Relaxed surfaces of CaPd4Sb2 (P42/mnm)

Miller indices refer to the conventional cell with roughly a = 8.1 Å, c = 4.2 Å. A slab's termination, or an adsorbate's site, needn't be the most stable one. Unless it was free, the lattice is the bulk crystal's, which may come from another functional.

A (211) slab (8 Ca, 32 Pd and 16 Sb atoms), relaxed in RPBE:
56
Lattice="9.2573 0 0 -3.9252 11.1711 0 0 0 25.213" pbc="T T F"
Sb -0.137 1.763 7.579
Sb 4.757 2.07 7.577
Pd 2.139 10.932 7.774
Pd 2.241 2.797 8.344
Pd 3.654 8.258 8.258
Ca 5.089 5.29 8.519
Sb 1.075 8.653 8.639
Ca -1.268 10.981 8.573
Pd 1.876 6.097 8.682
Pd -0.191 4.15 8.788
Pd -0.943 6.922 8.855
Sb 6.12 8.438 9.059
Pd 6.968 2.048 9.186
Pd 4.759 10.849 9.229
Pd 4.259 2.166 10.297
Sb 2.686 4.389 10.497
Pd 1.726 10.715 10.53
Sb 7.279 4.206 10.733
Ca 3.247 7.692 11.132
Ca 0.611 2.086 11.16
Pd 0.306 5.656 11.167
Pd 6.737 6.805 11.191
Pd -0.109 8.564 11.15
Pd -2.865 9.664 11.486
Sb 3.312 0.005 11.737
Sb 4.016 10.813 11.87
Pd 4.941 4.566 11.994
Pd 6.474 1.965 12.086
Pd 2.227 4.805 13.127
Pd 3.76 2.205 13.219
Sb 0.76 7.129 13.343
Sb 5.389 6.765 13.476
Pd -1.616 8.277 13.727
Pd 8.395 1.115 14.046
Pd -1.961 11.137 14.022
Ca -1.167 4.685 14.053
Pd 4.886 9.378 14.063
Ca 1.529 10.249 14.081
Sb 1.422 2.564 14.48
Sb 6.016 2.382 14.716
Pd 3.05 7.227 14.683
Pd 4.443 4.605 14.916
Pd 1.734 4.722 16.027
Pd 0.018 7.093 15.984
Sb -1.344 9.504 16.154
Pd -0.365 2.62 16.425
Pd -3.538 11.02 16.358
Pd 6.826 0.673 16.532
Ca 6.045 6.961 16.64
Sb 3.702 9.289 16.574
Ca 3.612 1.48 16.694
Pd 6.461 3.974 16.869
Pd 1.123 9.684 16.955
Pd 2.637 7.01 17.439
Sb 3.945 4.7 17.636
Sb -0.419 5.008 17.634

A (211) slab with H added as an adsorbate (8 Ca, 1 H, 32 Pd and 16 Sb atoms), relaxed in RPBE with the first 28 atoms held:
57
Lattice="9.2573 0 0 -3.9252 11.1711 0 0 0 25.213" pbc="T T F"
Sb -0.137 1.763 6.329
Sb 4.757 2.07 6.327
Pd 2.139 10.932 6.524
Pd 3.654 8.258 7.008
Pd 2.241 2.797 7.094
Ca 5.089 5.29 7.269
Ca -1.268 10.981 7.323
Pd 1.876 6.097 7.432
Sb 1.075 8.653 7.389
Pd -0.191 4.15 7.538
Pd -0.943 6.922 7.605
Sb 6.12 8.438 7.809
Pd 6.968 2.048 7.936
Pd 4.759 10.849 7.979
Pd 4.259 2.166 9.047
Sb 2.686 4.389 9.247
Pd 1.726 10.715 9.28
Sb 7.279 4.206 9.483
Ca 0.611 2.086 9.91
Pd 0.306 5.656 9.917
Pd 6.737 6.805 9.941
Ca 3.247 7.692 9.882
Pd -0.109 8.564 9.9
Pd -2.865 9.664 10.236
Sb 3.312 0.005 10.487
Sb 4.016 10.813 10.62
Pd 4.941 4.566 10.744
Pd 6.474 1.965 10.836
Pd 2.245 4.817 11.87
Pd 3.758 2.2 11.976
Sb 0.756 7.12 12.096
Sb 5.384 6.763 12.235
Pd -1.62 8.275 12.471
Pd 8.352 1.082 12.837
Ca -1.184 4.682 12.795
Pd 4.878 9.372 12.816
Ca 1.537 10.241 12.843
Pd -1.934 11.136 12.788
Sb 1.383 2.569 13.183
Pd 3.041 7.238 13.45
Sb 6.013 2.377 13.471
Pd 4.448 4.595 13.667
Pd 0.058 7.116 14.745
Pd 1.742 4.708 14.754
Sb -1.349 9.478 14.903
Pd -3.531 10.999 15.101
Pd -0.338 2.597 15.187
Pd 6.833 0.645 15.332
Ca 3.524 1.506 15.401
Ca 6.079 6.919 15.408
Sb 3.746 9.238 15.353
Pd 6.492 3.963 15.615
Pd 1.146 9.622 15.743
H 5.4 0.107 16.203
Pd 2.644 6.965 16.198
Sb 3.963 4.663 16.378
Sb -0.387 5.002 16.378

A (211) slab with H added as an adsorbate (8 Ca, 1 H, 32 Pd and 16 Sb atoms), relaxed in RPBE with the first 28 atoms held:
57
Lattice="9.2573 0 0 -3.9252 11.1711 0 0 0 25.213" pbc="T T F"
Sb -0.137 1.763 6.329
Sb 4.757 2.07 6.327
Pd 2.139 10.932 6.524
Pd 3.654 8.258 7.008
Pd 2.241 2.797 7.094
Ca 5.089 5.29 7.269
Ca -1.268 10.981 7.323
Pd 1.876 6.097 7.432
Sb 1.075 8.653 7.389
Pd -0.191 4.15 7.538
Pd -0.943 6.922 7.605
Sb 6.12 8.438 7.809
Pd 6.968 2.048 7.936
Pd 4.759 10.849 7.979
Pd 4.259 2.166 9.047
Sb 2.686 4.389 9.247
Pd 1.726 10.715 9.28
Sb 7.279 4.206 9.483
Ca 0.611 2.086 9.91
Pd 0.306 5.656 9.917
Pd 6.737 6.805 9.941
Ca 3.247 7.692 9.882
Pd -0.109 8.564 9.9
Pd -2.865 9.664 10.236
Sb 3.312 0.005 10.487
Sb 4.016 10.813 10.62
Pd 4.941 4.566 10.744
Pd 6.474 1.965 10.836
Pd 2.242 4.81 11.863
Pd 3.75 2.213 11.958
Sb 0.753 7.119 12.095
Sb 5.394 6.764 12.226
Pd -1.618 8.288 12.461
Pd 8.398 1.127 12.814
Ca -1.198 4.673 12.805
Pd 4.862 9.378 12.815
Ca 1.511 10.242 12.809
Pd -2.004 11.148 12.762
Sb 1.417 2.586 13.218
Pd 3.049 7.195 13.439
Sb 5.988 2.338 13.482
Pd 4.457 4.586 13.654
Pd 1.718 4.759 14.742
Pd 0.026 7.15 14.721
Sb -1.366 9.521 14.891
Pd -3.563 10.99 15.171
Pd -0.246 2.648 15.298
Sb 3.647 9.264 15.305
Pd 6.881 0.718 15.377
Ca 6.038 6.993 15.39
Ca 3.553 1.488 15.453
Pd 6.516 4 15.584
Pd 1.1 9.768 15.664
H 8.577 1.06 16.054
Pd 2.592 6.995 16.21
Sb 3.963 4.709 16.341
Sb -0.39 5.087 16.396

A (211) slab with H added as an adsorbate (8 Ca, 1 H, 32 Pd and 16 Sb atoms), relaxed in RPBE with the first 28 atoms held:
57
Lattice="9.2573 0 0 -3.9252 11.1711 0 0 0 25.213" pbc="T T F"
Sb -0.137 1.763 6.329
Sb 4.757 2.07 6.327
Pd 2.139 10.932 6.524
Pd 3.654 8.258 7.008
Pd 2.241 2.797 7.094
Ca 5.089 5.29 7.269
Ca -1.268 10.981 7.323
Pd 1.876 6.097 7.432
Sb 1.075 8.653 7.389
Pd -0.191 4.15 7.538
Pd -0.943 6.922 7.605
Sb 6.12 8.438 7.809
Pd 6.968 2.048 7.936
Pd 4.759 10.849 7.979
Pd 4.259 2.166 9.047
Sb 2.686 4.389 9.247
Pd 1.726 10.715 9.28
Sb 7.279 4.206 9.483
Ca 0.611 2.086 9.91
Pd 0.306 5.656 9.917
Pd 6.737 6.805 9.941
Ca 3.247 7.692 9.882
Pd -0.109 8.564 9.9
Pd -2.865 9.664 10.236
Sb 3.312 0.005 10.487
Sb 4.016 10.813 10.62
Pd 4.941 4.566 10.744
Pd 6.474 1.965 10.836
Pd 3.701 2.234 11.932
Pd 2.257 4.828 11.885
Sb 0.748 7.114 12.092
Sb 5.393 6.768 12.228
Pd -1.618 8.298 12.472
Pd -2.012 11.157 12.749
Pd 8.363 1.132 12.837
Ca -1.203 4.667 12.829
Pd 4.862 9.379 12.809
Ca 1.51 10.231 12.812
Sb 1.381 2.593 13.219
Sb 5.93 2.345 13.427
Pd 3.047 7.215 13.437
Pd 4.496 4.618 13.699
Pd 0.03 7.147 14.715
Pd 1.736 4.742 14.794
Sb -1.358 9.53 14.894
Pd -3.545 11.019 15.113
Pd -0.257 2.655 15.309
Sb 3.671 9.322 15.311
Pd 6.83 0.761 15.378
Ca 6.036 6.981 15.398
Ca 3.547 1.512 15.454
Pd 6.472 3.834 15.686
Pd 1.11 9.762 15.673
H 7.467 2.296 16.193
Pd 2.665 7.022 16.197
Sb 3.966 4.708 16.396
Sb -0.39 5.113 16.402

A (211) slab with H added as an adsorbate (8 Ca, 1 H, 32 Pd and 16 Sb atoms), relaxed in RPBE with the first 28 atoms held:
57
Lattice="9.2573 0 0 -3.9252 11.1711 0 0 0 25.213" pbc="T T F"
Sb -0.137 1.763 6.329
Sb 4.757 2.07 6.327
Pd 2.139 10.932 6.524
Pd 3.654 8.258 7.008
Pd 2.241 2.797 7.094
Ca 5.089 5.29 7.269
Ca -1.268 10.981 7.323
Pd 1.876 6.097 7.432
Sb 1.075 8.653 7.389
Pd -0.191 4.15 7.538
Pd -0.943 6.922 7.605
Sb 6.12 8.438 7.809
Pd 6.968 2.048 7.936
Pd 4.759 10.849 7.979
Pd 4.259 2.166 9.047
Sb 2.686 4.389 9.247
Pd 1.726 10.715 9.28
Sb 7.279 4.206 9.483
Ca 0.611 2.086 9.91
Pd 0.306 5.656 9.917
Pd 6.737 6.805 9.941
Ca 3.247 7.692 9.882
Pd -0.109 8.564 9.9
Pd -2.865 9.664 10.236
Sb 3.312 0.005 10.487
Sb 4.016 10.813 10.62
Pd 4.941 4.566 10.744
Pd 6.474 1.965 10.836
Pd 2.245 4.814 11.877
Pd 3.748 2.211 11.957
Sb 0.763 7.116 12.092
Sb 5.386 6.747 12.253
Pd -1.62 8.266 12.447
Pd 8.4 1.121 12.802
Ca -1.162 4.67 12.822
Pd 4.864 9.356 12.792
Ca 1.506 10.237 12.795
Pd -1.974 11.135 12.773
Sb 1.44 2.584 13.233
Sb 5.99 2.354 13.436
Pd 3.022 7.212 13.481
Pd 4.467 4.589 13.693
Pd 0.047 7.089 14.724
Pd 1.784 4.758 14.816
Sb -1.42 9.427 14.893
Pd -3.579 10.974 15.095
Pd -0.274 2.579 15.211
Pd 6.827 0.716 15.296
Sb 3.617 9.31 15.28
Ca 3.57 1.327 15.421
Ca 6.022 6.879 15.506
Pd 6.52 3.828 15.627
Pd 1.051 9.764 15.656
Sb -0.406 4.994 16.347
Pd 3.159 6.877 16.32
Sb 3.991 4.421 16.406
H 4.214 7.118 17.497

A (211) slab with O added as an adsorbate (8 Ca, 1 O, 32 Pd and 16 Sb atoms), relaxed in RPBE with the first 28 atoms held:
57
Lattice="9.2573 0 0 -3.9252 11.1711 0 0 0 25.213" pbc="T T F"
Sb -0.137 1.763 6.329
Sb 4.757 2.07 6.327
Pd 2.139 10.932 6.524
Pd 3.654 8.258 7.008
Pd 2.241 2.797 7.094
Ca 5.089 5.29 7.269
Ca -1.268 10.981 7.323
Pd 1.876 6.097 7.432
Sb 1.075 8.653 7.389
Pd -0.191 4.15 7.538
Pd -0.943 6.922 7.605
Sb 6.12 8.438 7.809
Pd 6.968 2.048 7.936
Pd 4.759 10.849 7.979
Pd 4.259 2.166 9.047
Sb 2.686 4.389 9.247
Pd 1.726 10.715 9.28
Sb 7.279 4.206 9.483
Ca 0.611 2.086 9.91
Pd 0.306 5.656 9.917
Pd 6.737 6.805 9.941
Ca 3.247 7.692 9.882
Pd -0.109 8.564 9.9
Pd -2.865 9.664 10.236
Sb 3.312 0.005 10.487
Sb 4.016 10.813 10.62
Pd 4.941 4.566 10.744
Pd 6.474 1.965 10.836
Pd 2.241 4.797 11.856
Pd 3.786 2.191 11.977
Sb 0.77 7.129 12.084
Sb 5.377 6.755 12.236
Pd -1.623 8.274 12.456
Pd -2.013 11.133 12.741
Pd 8.404 1.12 12.791
Ca -1.163 4.672 12.788
Pd 4.851 9.362 12.806
Ca 1.537 10.251 12.864
Sb 1.453 2.552 13.239
Sb 6.022 2.347 13.524
Pd 3.05 7.2 13.483
Pd 4.449 4.554 13.662
Pd 1.733 4.773 14.676
Pd -0.01 7.142 14.695
Sb -1.326 9.552 14.856
Pd -3.577 10.945 15.1
Pd -0.352 2.638 15.155
Pd 6.862 0.591 15.268
Ca 6.137 7.02 15.356
Sb 3.676 9.174 15.379
Pd 6.54 4.09 15.552
Ca 3.563 1.491 15.713
Pd 1.113 9.668 15.75
Sb 3.988 4.833 16.345
Pd 2.37 6.963 16.273
Sb -0.321 5.05 16.393
O 3.593 3.089 17.108

A (211) slab with O added as an adsorbate (8 Ca, 1 O, 32 Pd and 16 Sb atoms), relaxed in RPBE with the first 28 atoms held:
57
Lattice="9.2573 0 0 -3.9252 11.1711 0 0 0 25.213" pbc="T T F"
Sb -0.137 1.763 6.329
Sb 4.757 2.07 6.327
Pd 2.139 10.932 6.524
Pd 3.654 8.258 7.008
Pd 2.241 2.797 7.094
Ca 5.089 5.29 7.269
Ca -1.268 10.981 7.323
Pd 1.876 6.097 7.432
Sb 1.075 8.653 7.389
Pd -0.191 4.15 7.538
Pd -0.943 6.922 7.605
Sb 6.12 8.438 7.809
Pd 6.968 2.048 7.936
Pd 4.759 10.849 7.979
Pd 4.259 2.166 9.047
Sb 2.686 4.389 9.247
Pd 1.726 10.715 9.28
Sb 7.279 4.206 9.483
Ca 0.611 2.086 9.91
Pd 0.306 5.656 9.917
Pd 6.737 6.805 9.941
Ca 3.247 7.692 9.882
Pd -0.109 8.564 9.9
Pd -2.865 9.664 10.236
Sb 3.312 0.005 10.487
Sb 4.016 10.813 10.62
Pd 4.941 4.566 10.744
Pd 6.474 1.965 10.836
Pd 2.287 4.836 11.88
Pd 3.73 2.214 11.955
Sb 0.763 7.096 12.091
Sb 5.404 6.767 12.261
Pd -1.611 8.28 12.432
Pd 8.38 1.122 12.833
Ca -1.214 4.666 12.839
Pd 4.869 9.379 12.797
Ca 1.487 10.2 12.79
Pd -1.98 11.145 12.784
Sb 1.402 2.605 13.185
Sb 5.954 2.279 13.442
Pd 3.06 7.214 13.458
Pd 4.553 4.595 13.679
Pd 0.03 7.104 14.693
Pd 1.878 4.725 14.804
Sb -1.464 9.37 14.901
Pd -3.583 10.959 15.118
Pd 6.832 0.72 15.337
Pd -0.167 2.552 15.276
Sb 3.58 9.306 15.27
Ca 3.444 1.245 15.371
Pd 6.628 3.816 15.549
Ca 5.839 6.906 15.656
Pd 1.016 9.753 15.661
Pd 2.397 7.063 16.222
Sb 4.073 4.324 16.335
Sb -0.312 5.021 16.356
O 4.303 6.16 17.061

A (100) slab (8 Ca, 32 Pd and 16 Sb atoms), relaxed in r2SCAN:
56
Lattice="8.0853 0 0 0 8.3669 0 0 0 31.1907" pbc="T T F"
Ca 0.171 0 7.891
Pd 5.06 2.055 8.622
Pd 5.06 6.312 8.622
Sb 1.942 2.183 9.058
Sb 1.942 6.184 9.058
Pd 3.353 0 9.25
Pd 3.557 4.183 9.291
Sb 6.267 4.183 9.468
Sb 5.943 0 9.855
Pd 7.556 2.056 10.262
Pd 7.556 6.31 10.262
Pd 1.224 0 10.906
Pd 1.244 4.183 10.864
Ca 4.062 2.143 11.543
Ca 4.062 6.224 11.543
Pd 6.748 4.183 12.138
Pd 6.851 0 12.322
Pd 0.706 2.093 12.823
Pd 0.706 6.274 12.823
Sb 2.291 0 13.343
Sb 2.237 4.183 13.35
Sb 6.303 2.128 13.813
Sb 6.303 6.239 13.813
Pd 4.721 4.183 14.312
Pd 4.769 0 14.352
Pd 2.781 2.082 14.902
Pd 2.781 6.285 14.902
Ca 8.078 0 15.557
Ca 0.007 4.183 15.634
Pd 5.304 2.102 16.289
Pd 5.304 6.265 16.289
Pd 3.317 4.183 16.838
Pd 3.364 0 16.878
Sb 1.783 2.056 17.378
Sb 1.783 6.311 17.378
Sb 5.848 0 17.84
Sb 5.795 4.183 17.848
Pd 7.379 2.09 18.368
Pd 7.379 6.276 18.368
Pd 1.235 4.183 18.869
Pd 1.337 0 19.053
Ca 4.023 2.04 19.648
Ca 4.023 6.327 19.648
Pd 6.841 0 20.327
Pd 6.862 4.183 20.285
Pd 0.529 2.127 20.928
Pd 0.529 6.24 20.928
Sb 2.143 4.183 21.336
Sb 1.819 0 21.723
Pd 4.528 0 21.899
Pd 4.732 4.183 21.94
Sb 6.144 2 22.132
Sb 6.144 6.366 22.132
Pd 3.025 2.129 22.569
Pd 3.025 6.238 22.569
Ca 7.914 4.183 23.299

A (100) slab (4 Ca, 16 Pd and 8 Sb atoms), relaxed in r2SCAN with the first 12 atoms held:
28
Lattice="4.1834 0 0 0 8.0853 0 0 0 30.4867" pbc="T T F"
Pd 0 6.827 12.257
Pd 2.092 0.704 12.811
Sb 0 2.26 13.336
Sb 2.092 6.302 13.812
Pd 0 4.747 14.337
Pd 2.092 2.785 14.891
Ca 0 0 15.595
Pd 2.092 5.301 16.299
Pd 0 3.339 16.853
Sb 2.092 1.783 17.378
Sb 0 5.826 17.855
Pd 2.092 7.381 18.38
Ca 0 0.049 7.83
Pd 2.092 5.19 8.497
Sb 2.092 1.94 8.987
Pd 0 3.423 9.007
Sb 0 5.916 9.825
Pd 2.092 7.539 10.235
Pd 0 1.266 10.812
Ca 2.092 3.984 11.517
Pd 0 1.384 19.041
Ca 2.092 3.961 19.648
Pd 0 6.926 20.266
Pd 2.092 0.625 20.882
Sb 0 1.922 21.728
Pd 0 4.666 21.767
Sb 2.092 6.242 22.015
Pd 2.092 3.167 22.536
